Relaxed structures from a DFT study of Zr on Mo's site at the 1/2⟨111⟩ edge dislocation in Mo (Im-3m)

They can include metastable forms and reference structures, such as a clean host or a free molecule. Learned potentials proposed many of the starting structures, and made any amorphous part.

The defect in the dipole's cell (Mo608Zr), relaxed in PBEsol with the first 430 atoms held:
609
Lattice="39.4671 0 0 0.48 30.9928 -2.5555 0 0 7.6665" pbc="T T T"
Mo 0.737 15.525 -1.279
Mo 19.166 15.548 -1.276
Mo 3.352 15.666 -1.283
Mo 16.553 15.688 -1.271
Mo 5.978 15.79 -1.285
Mo 13.926 15.808 -1.269
Mo 8.623 15.868 -1.281
Mo 11.278 15.875 -1.274
Mo 0.596 20.058 -1.292
Mo 3.249 20.169 -1.292
Mo 16.651 20.191 -1.264
Mo 5.921 20.255 -1.288
Mo 8.605 20.305 -1.281
Mo 11.294 20.31 -1.274
Mo 13.979 20.27 -1.267
Mo 3.116 24.606 -1.279
Mo 16.776 24.633 -1.279
Mo 5.853 24.684 -1.278
Mo 8.585 24.732 -1.278
Mo 11.314 24.739 -1.277
Mo 14.043 24.704 -1.277
Mo 39.632 28.833 -1.274
Mo 2.982 28.958 -1.275
Mo 16.897 29.002 -1.282
Mo 5.782 29.067 -1.276
Mo 8.563 29.141 -1.276
Mo 14.105 29.103 -1.283
Mo 11.332 29.156 -1.281
Mo 7.921 9.15 -0.061
Mo 0.536 0.027 -0.001
Mo 17.433 0.123 -0.001
Mo 3.369 0.162 -0.002
Mo 6.193 0.287 -0.003
Mo 14.602 0.259 -0.001
Mo 8.998 0.365 -0.001
Mo 11.792 0.355 -0.001
Mo 26 4.092 0.002
Mo 28.751 4.053 -0.001
Mo 31.499 4.063 -0.003
Mo 34.255 4.121 -0.004
Mo 23.237 4.174 0.003
Mo 37.024 4.211 -0.005
Mo 0.342 4.321 -0.009
Mo 20.457 4.281 0.006
Mo 3.151 4.448 -0.015
Mo 17.654 4.41 0.012
Mo 6.005 4.602 -0.018
Mo 14.806 4.567 0.015
Mo 11.882 4.737 0
Mo 8.942 4.756 -0.001
Mo 26.061 8.509 -0.007
Mo 28.769 8.474 -0.003
Mo 31.477 8.481 0.001
Mo 34.185 8.527 0.005
Mo 23.36 8.578 -0.009
Mo 36.887 8.604 0.007
Mo 20.668 8.673 -0.008
Mo 39.581 8.703 0.005
Mo 2.783 8.817 0
Mo 17.996 8.785 -0.003
Mo 15.368 8.926 0.015
Mo 5.402 8.957 -0.021
Mo 10.372 9.237 0.008
Mo 28.786 12.909 -0.006
Mo 31.459 12.915 0.003
Mo 26.12 12.958 -0.013
Mo 34.122 12.977 0.009
Mo 23.472 13.054 -0.015
Mo 36.768 13.08 0.011
Mo 20.845 13.179 -0.012
Mo 39.395 13.207 0.009
Mo 2.541 13.349 0.006
Mo 18.233 13.32 -0.008
Mo 5.145 13.5 0.004
Mo 15.631 13.474 -0.004
Mo 7.76 13.626 0.002
Mo 13.021 13.609 -0.001
Mo 10.391 13.67 0
Mo 39.271 17.75 -0.011
Mo 2.426 17.883 -0.013
Mo 18.353 17.864 0.012
Mo 5.066 17.995 -0.012
Mo 15.719 17.981 0.014
Mo 7.724 18.072 -0.007
Mo 10.396 18.096 0.002
Mo 13.065 18.064 0.01
Mo 2.286 22.367 -0.008
Mo 15.813 22.448 0.007
Mo 4.986 22.452 -0.007
Mo 7.693 22.509 -0.004
Mo 10.401 22.529 0.001
Mo 13.109 22.507 0.004
Mo 2.124 26.756 0.004
Mo 4.898 26.854 0.002
Mo 7.657 26.924 0.001
Mo 10.407 26.95 0
Mo 13.156 26.926 -0.003
Mo 15.914 26.857 -0.004
Mo 38.594 30.931 -0.001
Mo 12.836 9.119 0.058
Mo 4.847 6.682 1.25
Mo 7.726 6.818 1.226
Mo 22.242 2.038 1.281
Mo 36.157 2.006 1.274
Mo 38.969 2.127 1.272
Mo 19.421 2.17 1.283
Mo 2.33 2.26 1.269
Mo 16.58 2.319 1.285
Mo 5.179 2.408 1.269
Mo 8.033 2.543 1.271
Mo 13.721 2.477 1.281
Mo 10.875 2.571 1.279
Mo 25.12 6.316 1.276
Mo 27.85 6.268 1.276
Mo 30.578 6.262 1.276
Mo 33.309 6.298 1.277
Mo 22.385 6.396 1.278
Mo 36.044 6.367 1.277
Mo 19.643 6.496 1.283
Mo 38.785 6.46 1.275
Mo 2.066 6.567 1.267
Mo 16.886 6.612 1.296
Mo 14.068 6.742 1.31
Mo 11.056 6.852 1.3
Mo 27.882 10.699 1.27
Mo 30.571 10.69 1.277
Mo 33.258 10.725 1.284
Mo 22.534 10.842 1.262
Mo 25.2 10.752 1.264
Mo 35.934 10.801 1.29
Mo 38.594 10.906 1.29
Mo 1.764 11.03 1.288
Mo 19.887 10.957 1.265
Mo 17.268 11.093 1.27
Mo 4.369 11.178 1.281
Mo 14.681 11.264 1.281
Mo 6.945 11.353 1.271
Mo 12.107 11.42 1.286
Mo 9.524 11.462 1.274
Mo 35.846 15.293 1.283
Mo 22.646 15.356 1.27
Mo 38.463 15.43 1.279
Mo 20.036 15.499 1.276
Mo 1.608 15.573 1.275
Mo 17.425 15.642 1.284
Mo 4.225 15.71 1.271
Mo 6.857 15.822 1.271
Mo 14.804 15.772 1.287
Mo 9.509 15.879 1.276
Mo 12.163 15.86 1.284
Mo 1.477 20.097 1.264
Mo 4.138 20.201 1.263
Mo 14.872 20.248 1.29
Mo 17.538 20.157 1.291
Mo 6.814 20.276 1.27
Mo 9.502 20.311 1.276
Mo 12.19 20.302 1.284
Mo 1.288 24.542 1.279
Mo 4.029 24.635 1.277
Mo 17.689 24.604 1.276
Mo 6.765 24.704 1.276
Mo 9.495 24.739 1.278
Mo 12.223 24.732 1.278
Mo 14.953 24.684 1.278
Mo 1.106 28.876 1.282
Mo 3.917 28.997 1.28
Mo 17.833 28.961 1.272
Mo 6.712 29.097 1.28
Mo 12.255 29.145 1.275
Mo 15.033 29.074 1.272
Mo 9.486 29.154 1.278
Mo 37.95 4.246 2.55
Mo 1.275 4.361 2.545
Mo 4.096 4.495 2.539
Mo 6.971 4.659 2.537
Mo 26.964 8.493 2.55
Mo 21.564 8.639 2.547
Mo 24.26 8.552 2.547
Mo 6.254 9.014 2.521
Mo 8.748 9.203 2.507
Mo 27.007 12.936 2.544
Mo 24.353 13.019 2.54
Mo 21.718 13.135 2.542
Mo 19.102 13.271 2.546
Mo 0.676 17.796 2.544
Mo 3.303 17.923 2.542
Mo 5.95 18.025 2.544
Mo 0.491 22.3 2.548
Mo 3.185 22.398 2.547
Mo 5.887 22.475 2.549
Mo 1.48 0.072 2.554
Mo 18.378 0.075 2.554
Mo 4.312 0.206 2.554
Mo 15.544 0.216 2.554
Mo 7.13 0.321 2.553
Mo 12.727 0.331 2.556
Mo 9.93 0.373 2.554
Mo 24.16 4.143 2.558
Mo 26.917 4.074 2.557
Mo 29.666 4.051 2.554
Mo 32.417 4.078 2.552
Mo 35.176 4.148 2.552
Mo 21.386 4.243 2.561
Mo 18.592 4.365 2.566
Mo 15.761 4.51 2.57
Mo 12.871 4.684 2.567
Mo 9.923 4.78 2.555
Mo 29.671 8.472 2.554
Mo 32.38 8.492 2.558
Mo 35.087 8.55 2.561
Mo 37.787 8.635 2.562
Mo 1.008 8.739 2.56
Mo 18.882 8.746 2.551
Mo 3.665 8.86 2.552
Mo 16.235 8.876 2.562
Mo 13.665 9.045 2.599
Mo 11.18 9.222 2.593
Mo 29.677 12.905 2.552
Mo 32.348 12.93 2.561
Mo 35.006 13.008 2.566
Mo 37.646 13.12 2.566
Mo 0.801 13.253 2.564
Mo 3.409 13.399 2.561
Mo 16.498 13.422 2.551
Mo 6.015 13.547 2.559
Mo 13.892 13.569 2.553
Mo 8.635 13.652 2.557
Mo 11.269 13.661 2.556
Mo 19.227 17.82 2.566
Mo 16.6 17.945 2.569
Mo 13.952 18.041 2.567
Mo 8.614 18.086 2.55
Mo 11.287 18.092 2.56
Mo 16.712 22.421 2.562
Mo 8.596 22.52 2.553
Mo 11.304 22.526 2.557
Mo 14.012 22.491 2.56
Mo 39.732 26.682 2.562
Mo 3.05 26.791 2.558
Mo 16.837 26.826 2.55
Mo 5.819 26.882 2.557
Mo 8.574 26.938 2.556
Mo 11.323 26.948 2.554
Mo 14.074 26.907 2.552
Mo 39.539 30.976 2.555
Mo 37.092 2.045 3.829
Mo 20.364 2.124 3.837
Mo 0.443 2.17 3.827
Mo 3.277 2.308 3.824
Mo 17.53 2.267 3.84
Mo 14.674 2.425 3.839
Mo 6.132 2.458 3.825
Mo 8.98 2.568 3.826
Mo 11.822 2.555 3.837
Mo 26.031 6.296 3.831
Mo 28.759 6.262 3.831
Mo 31.488 6.269 3.831
Mo 34.22 6.318 3.832
Mo 23.297 6.366 3.832
Mo 36.957 6.397 3.832
Mo 0.233 6.494 3.828
Mo 20.558 6.461 3.835
Mo 2.987 6.605 3.816
Mo 17.809 6.572 3.845
Mo 5.788 6.724 3.801
Mo 8.73 6.847 3.791
Mo 26.093 10.73 3.821
Mo 28.778 10.691 3.827
Mo 31.467 10.697 3.834
Mo 34.152 10.747 3.842
Mo 23.421 10.809 3.817
Mo 36.823 10.834 3.845
Mo 20.767 10.916 3.819
Mo 39.476 10.945 3.845
Mo 18.138 11.045 3.824
Mo 2.636 11.076 3.842
Mo 5.231 11.236 3.833
Mo 15.54 11.203 3.832
Mo 7.805 11.399 3.826
Mo 12.967 11.376 3.841
Mo 10.387 11.468 3.835
Mo 36.719 15.337 3.837
Mo 20.905 15.451 3.829
Mo 39.334 15.478 3.833
Mo 2.48 15.62 3.828
Mo 18.296 15.595 3.837
Mo 15.679 15.732 3.841
Mo 5.101 15.752 3.825
Mo 7.739 15.848 3.828
Mo 13.045 15.837 3.841
Mo 10.394 15.881 3.835
Mo 2.362 20.134 3.819
Mo 18.423 20.121 3.846
Mo 5.028 20.23 3.821
Mo 15.762 20.221 3.846
Mo 7.709 20.293 3.827
Mo 10.398 20.313 3.834
Mo 13.085 20.288 3.841
Mo 2.202 24.575 3.833
Mo 4.942 24.661 3.832
Mo 7.675 24.72 3.832
Mo 10.405 24.741 3.833
Mo 13.133 24.72 3.833
Mo 15.864 24.66 3.832
Mo 2.045 28.918 3.836
Mo 18.771 28.919 3.827
Mo 4.851 29.034 3.835
Mo 15.964 29.04 3.828
Mo 7.638 29.122 3.835
Mo 13.179 29.128 3.829
Mo 10.409 29.159 3.832
Mo 15.018 6.695 3.86
Mo 12.106 6.833 3.881
Mo 19.324 0.027 5.11
Mo 2.425 0.117 5.11
Mo 5.254 0.248 5.109
Mo 16.488 0.17 5.109
Mo 8.065 0.348 5.109
Mo 13.663 0.298 5.111
Mo 10.86 0.369 5.109
Mo 25.081 4.116 5.113
Mo 27.834 4.061 5.111
Mo 30.582 4.054 5.108
Mo 33.335 4.097 5.107
Mo 22.313 4.207 5.115
Mo 36.099 4.179 5.106
Mo 19.526 4.322 5.119
Mo 38.878 4.283 5.103
Mo 2.211 4.403 5.099
Mo 5.047 4.546 5.093
Mo 16.71 4.458 5.126
Mo 13.843 4.626 5.127
Mo 7.948 4.712 5.099
Mo 10.895 4.772 5.108
Mo 25.16 8.528 5.103
Mo 27.866 8.482 5.106
Mo 30.574 8.474 5.11
Mo 33.283 8.508 5.114
Mo 22.462 8.607 5.102
Mo 35.988 8.576 5.117
Mo 19.774 8.708 5.104
Mo 38.685 8.668 5.117
Mo 1.898 8.776 5.114
Mo 17.114 8.829 5.112
Mo 4.54 8.907 5.101
Mo 14.512 8.981 5.139
Mo 7.095 9.082 5.061
Mo 9.574 9.234 5.087
Mo 27.895 12.919 5.101
Mo 30.568 12.907 5.111
Mo 25.235 12.986 5.096
Mo 33.236 12.951 5.118
Mo 35.888 13.042 5.121
Mo 22.594 13.093 5.096
Mo 19.972 13.224 5.099
Mo 38.521 13.163 5.121
Mo 1.672 13.3 5.119
Mo 4.277 13.45 5.115
Mo 17.365 13.37 5.104
Mo 14.762 13.523 5.107
Mo 6.886 13.59 5.114
Mo 12.146 13.64 5.111
Mo 9.513 13.667 5.112
Mo 38.4 17.703 5.101
Mo 1.55 17.84 5.099
Mo 20.099 17.774 5.12
Mo 17.478 17.906 5.124
Mo 4.184 17.96 5.098
Mo 14.837 18.013 5.123
Mo 6.836 18.051 5.101
Mo 9.504 18.094 5.109
Mo 12.177 18.081 5.118
Mo 1.388 22.334 5.103
Mo 4.085 22.426 5.103
Mo 17.611 22.392 5.118
Mo 6.79 22.494 5.105
Mo 9.499 22.527 5.11
Mo 12.207 22.519 5.113
Mo 14.913 22.471 5.117
Mo 1.196 26.72 5.116
Mo 3.974 26.824 5.113
Mo 17.761 26.792 5.105
Mo 6.739 26.905 5.112
Mo 9.491 26.947 5.111
Mo 12.239 26.94 5.108
Mo 14.993 26.884 5.107
Mo 37.65 30.886 5.111
Mo 20.75 30.972 5.11
Mo 12.011 9.179 5.168
Mo 6.746 6.771 6.35
Mo 35.223 1.969 6.385
Mo 21.304 2.08 6.392
Mo 38.03 2.085 6.383
Mo 1.385 2.214 6.382
Mo 18.477 2.218 6.394
Mo 4.227 2.357 6.38
Mo 15.628 2.372 6.396
Mo 7.084 2.505 6.384
Mo 12.77 2.521 6.391
Mo 9.927 2.575 6.386
Mo 24.209 6.34 6.387
Mo 26.94 6.28 6.386
Mo 29.668 6.26 6.387
Mo 32.398 6.281 6.387
Mo 35.132 6.341 6.387
Mo 21.472 6.427 6.389
Mo 37.871 6.428 6.387
Mo 1.149 6.53 6.381
Mo 18.727 6.533 6.397
Mo 3.913 6.644 6.367
Mo 15.956 6.653 6.412
Mo 13.098 6.794 6.433
Mo 9.837 6.851 6.375
Mo 26.987 10.712 6.378
Mo 29.674 10.688 6.385
Mo 32.363 10.709 6.392
Mo 24.31 10.779 6.374
Mo 35.044 10.772 6.399
Mo 21.649 10.878 6.373
Mo 37.71 10.868 6.401
Mo 0.888 10.987 6.401
Mo 19.011 11 6.377
Mo 3.505 11.125 6.396
Mo 16.403 11.146 6.383
Mo 6.089 11.297 6.385
Mo 13.826 11.325 6.396
Mo 8.665 11.438 6.381
Mo 11.248 11.452 6.396
Mo 21.775 15.403 6.383
Mo 37.592 15.383 6.391
Mo 27.965 24.143 -1.376
Mo 29.676 19.507 -1.282
Mo 27.08 19.591 -1.294
Mo 32.26 19.608 -1.271
Mo 24.52 19.789 -1.278
Mo 34.833 19.778 -1.283
Mo 37.432 19.928 -1.29
Mo 21.926 19.951 -1.27
Mo 19.303 20.083 -1.265
Mo 25.051 24.302 -1.304
Mo 34.317 24.286 -1.255
Mo 22.262 24.426 -1.29
Mo 37.095 24.398 -1.266
Mo 0.376 24.506 -1.276
Mo 19.515 24.54 -1.282
Mo 28.254 28.447 -1.286
Mo 31.107 28.438 -1.267
Mo 25.406 28.57 -1.286
Mo 33.963 28.565 -1.268
Mo 22.544 28.733 -1.287
Mo 36.809 28.702 -1.27
Mo 19.712 28.874 -1.284
Mo 31.423 24.173 -1.243
Mo 28.864 21.664 -0.061
Mo 28.8 17.322 -0.004
Mo 31.437 17.345 -0.005
Mo 26.169 17.413 -0.002
Mo 34.057 17.46 -0.006
Mo 23.566 17.57 0.002
Mo 36.661 17.607 -0.008
Mo 20.966 17.726 0.008
Mo 26.397 21.949 -0.037
Mo 33.801 22.002 0.018
Mo 23.83 22.117 -0.01
Mo 36.403 22.145 0
Mo 21.185 22.254 0.005
Mo 39.064 22.262 -0.007
Mo 18.507 22.36 0.006
Mo 27.217 26.298 -0.014
Mo 30.21 26.288 -0.031
Mo 33.143 26.37 0.019
Mo 24.307 26.493 -0.021
Mo 35.997 26.518 0.016
Mo 21.484 26.634 -0.011
Mo 38.805 26.642 0.008
Mo 18.687 26.757 -0.007
Mo 30.147 30.63 0.001
Mo 27.351 30.665 -0.001
Mo 32.948 30.69 0.001
Mo 24.531 30.782 0
Mo 35.77 30.806 0.001
Mo 21.697 30.923 -0.001
Mo 31.297 21.817 0.052
Mo 25.984 24.252 1.238
Mo 25.043 1.923 1.28
Mo 27.82 1.856 1.28
Mo 30.587 1.851 1.276
Mo 33.365 1.911 1.276
Mo 27.908 15.132 1.27
Mo 30.567 15.117 1.277
Mo 25.264 15.22 1.265
Mo 33.217 15.181 1.284
Mo 27.94 19.538 1.266
Mo 30.548 19.515 1.281
Mo 25.375 19.721 1.269
Mo 33.116 19.664 1.283
Mo 35.695 19.832 1.269
Mo 22.794 19.901 1.284
Mo 20.181 20.041 1.289
Mo 38.305 19.973 1.264
Zr 29.18 24.072 1.271
Mo 32.431 24.208 1.324
Mo 35.244 24.324 1.3
Mo 23.192 24.386 1.26
Mo 38.013 24.435 1.284
Mo 20.428 24.504 1.271
Mo 29.21 28.435 1.278
Mo 26.354 28.519 1.267
Mo 32.063 28.478 1.29
Mo 34.913 28.611 1.287
Mo 23.499 28.678 1.269
Mo 37.753 28.748 1.285
Mo 20.654 28.828 1.27
Mo 34.925 17.509 2.549
Mo 37.529 17.656 2.546
Mo 27.203 21.857 2.501
Mo 24.687 22.065 2.542
Mo 25.27 26.427 2.539
Mo 22.422 26.588 2.541
Mo 19.617 26.718 2.547
Mo 29.68 17.316 2.552
Mo 27.044 17.374 2.553
Mo 32.316 17.374 2.551
Mo 24.433 17.516 2.556
Mo 21.834 17.675 2.561
Mo 29.644 21.653 2.592
Mo 32.105 21.89 2.597
Mo 34.65 22.053 2.568
Mo 22.07 22.213 2.556
Mo 37.284 22.186 2.55
Mo 19.402 22.327 2.562
Mo 28.194 26.303 2.585
Mo 31.189 26.263 2.572
Mo 34.109 26.43 2.578
Mo 36.935 26.561 2.567
Mo 28.284 30.642 2.555
Mo 31.079 30.641 2.557
Mo 25.476 30.736 2.555
Mo 33.89 30.727 2.556
Mo 36.712 30.847 2.555
Mo 22.642 30.876 2.555
Mo 28.742 1.845 3.834
Mo 25.97 1.896 3.837
Mo 31.511 1.864 3.83
Mo 34.293 1.939 3.831
Mo 23.179 1.996 3.836
Mo 28.794 15.116 3.826
Mo 31.452 15.132 3.836
Mo 26.143 15.185 3.821
Mo 34.095 15.214 3.839
Mo 23.515 15.306 3.823
Mo 28.812 19.514 3.83
Mo 31.409 19.554 3.843
Mo 26.232 19.657 3.822
Mo 33.971 19.724 3.831
Mo 23.658 19.845 3.836
Mo 36.562 19.882 3.823
Mo 21.056 19.998 3.844
Mo 39.181 20.017 3.819
Mo 26.973 24.205 3.802
Mo 24.113 24.344 3.815
Mo 36.176 24.36 3.849
Mo 21.345 24.466 3.823
Mo 38.927 24.471 3.838
Mo 18.6 24.572 3.831
Mo 30.165 28.432 3.843
Mo 27.312 28.467 3.825
Mo 33.009 28.518 3.842
Mo 24.45 28.626 3.824
Mo 35.865 28.66 3.843
Mo 21.599 28.781 3.825
Mo 38.694 28.791 3.839
Mo 30.412 24.128 3.931
Mo 33.372 24.249 3.865
Mo 27.92 17.341 5.11
Mo 30.56 17.322 5.106
Mo 33.188 17.414 5.107
Mo 25.299 17.462 5.109
Mo 22.701 17.624 5.116
Mo 35.793 17.559 5.103
Mo 28.034 21.793 5.051
Mo 32.953 21.944 5.142
Mo 25.541 22.006 5.087
Mo 35.526 22.1 5.113
Mo 22.95 22.168 5.111
Mo 38.172 22.224 5.105
Mo 20.295 22.291 5.116
Mo 29.202 26.22 5.111
Mo 32.184 26.325 5.125
Mo 26.226 26.373 5.099
Mo 23.365 26.541 5.096
Mo 35.052 26.474 5.127
Mo 37.873 26.601 5.122
Mo 20.548 26.677 5.101
Mo 29.217 30.628 5.112
Mo 26.412 30.704 5.111
Mo 32.016 30.669 5.111
Mo 23.588 30.827 5.11
Mo 34.828 30.764 5.112
Mo 30.47 21.757 5.154
Mo 29.663 1.845 6.387
Mo 26.896 1.872 6.391
Mo 32.435 1.883 6.387
Mo 24.11 1.96 6.391
Mo 29.68 15.111 6.386
Mo 27.024 15.155 6.378
Mo 32.336 15.152 6.393
Mo 24.389 15.261 6.377
Mo 34.972 15.253 6.394
